Relaxed surfaces of CoPdPt2 (R-3m)

Miller indices refer to the conventional cell with roughly a = 2.7 Å, c = 26.7 Å. A slab's termination, or an adsorbate's site, needn't be the most stable one. Unless it was free, the lattice is the bulk crystal's, which may come from another functional.

A (0001) slab (2 Co, 2 Pd and 4 Pt atoms, net moment 6 μB), relaxed in r2SCAN with the first 3 atoms held:
8
Lattice="2.7256 0 0 -1.3628 2.3605 0 0 0 29.6868" pbc="T T F"
Pd 0 0 13.661
Pt 0 1.574 16.025
Co 1.363 0.787 18.104
Pt 0 0 7.134
Co 0 1.574 9.209
Pt 1.363 0.787 11.294
Pt 0 0 20.166
Pd 0 1.574 22.526

A (10-14) slab (5 Co, 5 Pd and 10 Pt atoms, net moment 16 μB), relaxed in r2SCAN:
20
Lattice="2.7256 0 0 0 9.4264 0 0 0 23.2753" pbc="T T F"
Pd 1.363 3.918 7.102
Pt 0 1.426 7.218
Pt 0 6.443 7.201
Co 1.363 8.669 7.356
Co 0 0.019 9.412
Pt 1.363 2.235 9.448
Pd 0 4.705 9.379
Pt 1.363 7.206 9.424
Co 1.363 0.788 11.638
Pd 1.363 5.501 11.638
Pt 0 7.996 11.614
Pt 0 3.006 11.661
Pt 1.363 8.768 13.827
Co 0 1.558 13.863
Pt 1.363 3.796 13.851
Pd 0 6.298 13.896
Co 1.363 2.333 15.919
Pt 0 0.151 16.057
Pt 0 4.56 16.075
Pd 1.363 7.084 16.173
